Relaxed point defects in HfTi4N4 (I4/m)

Each is one defect in a periodic cell, named by the atoms that it adds and removes. Nearby atoms may have rearranged, and its site needn't be the most stable one. Unless it was free, the lattice is the bulk crystal's, which may come from another functional.

One interstitial S atom (Hf8N32STi32), relaxed in r2SCAN with the lattice free:
73
Lattice="-6.8672 6.8672 0 6.8672 6.8672 0 0 -6.8672 -8.4722" pbc="T T T"
Ti 1.268 -4.148 -8.467
Ti 2.711 -1.234 -8.467
Ti -2.685 1.277 -8.467
Ti -1.243 4.191 -8.467
Hf 3.446 3.455 -6.645
N -1.318 -2.704 -6.373
Ti 0.756 -2.144 -6.37
N 2.746 -1.317 -6.365
Ti -2.155 -0.699 -6.362
Ti 2.18 0.742 -6.362
Ti -4.689 0.765 -6.37
N -2.72 1.36 -6.365
N 4.154 1.352 -6.373
Ti -0.731 2.187 -6.37
Ti 6.16 2.189 -6.362
N 1.343 2.747 -6.373
N -5.516 2.755 -6.365
Hf -3.421 3.455 -6.422
N -1.325 4.156 -6.365
Ti 0.733 4.721 -6.362
N 2.739 5.558 -6.373
Ti -2.153 6.145 -6.37
N 0.77 -2.054 -4.24
N -2.086 -0.676 -4.24
Hf 0.013 0.022 -4.24
N 2.111 0.719 -4.24
Ti 4.197 1.193 -4.24
Ti -2.678 1.328 -4.24
N -0.744 2.098 -4.24
Ti -5.548 2.713 -4.24
Ti 1.185 2.705 -4.24
S 3.446 3.455 -4.24
Ti -1.293 4.198 -4.24
Ti 5.708 4.206 -4.24
N 0.711 4.79 -4.24
Ti -4.163 5.583 -4.24
Ti 2.696 5.717 -4.24
N -2.063 6.132 -4.24
Hf 0.013 6.889 -4.24
N 2.089 7.646 -4.24
N -0.685 8.987 -4.24
Ti 2.18 0.742 -2.119
N -2.72 1.36 -2.116
Ti -0.731 2.187 -2.111
N 1.343 2.747 -2.108
Hf -3.421 3.455 -2.059
N -1.325 4.156 -2.116
N 5.55 4.163 -2.108
Ti -6.111 4.723 -2.111
Ti 0.733 4.721 -2.119
N -4.121 5.551 -2.116
N 2.739 5.558 -2.108
Ti -2.153 6.145 -2.111
Ti 4.713 6.168 -2.119
Ti 2.178 7.632 -2.111
N -2.713 8.219 -2.108
Ti -0.708 9.056 -2.119
N 1.351 9.622 -2.116
Hf 3.446 3.455 -1.836
Hf 0.013 0.022 -0.004
N -0.686 2.105 -0.008
Ti -1.243 4.191 -0.014
N 0.712 4.805 0
Ti -4.156 5.633 -0.014
N -2.071 6.19 -0.008
N 4.797 6.19 0
Hf 0.013 6.889 -0.004
N -4.771 7.588 0
N 2.096 7.588 -0.008
Ti 4.182 8.145 -0.014
N -0.686 8.972 0
Ti 1.268 9.587 -0.014
N 0.712 11.673 -0.008
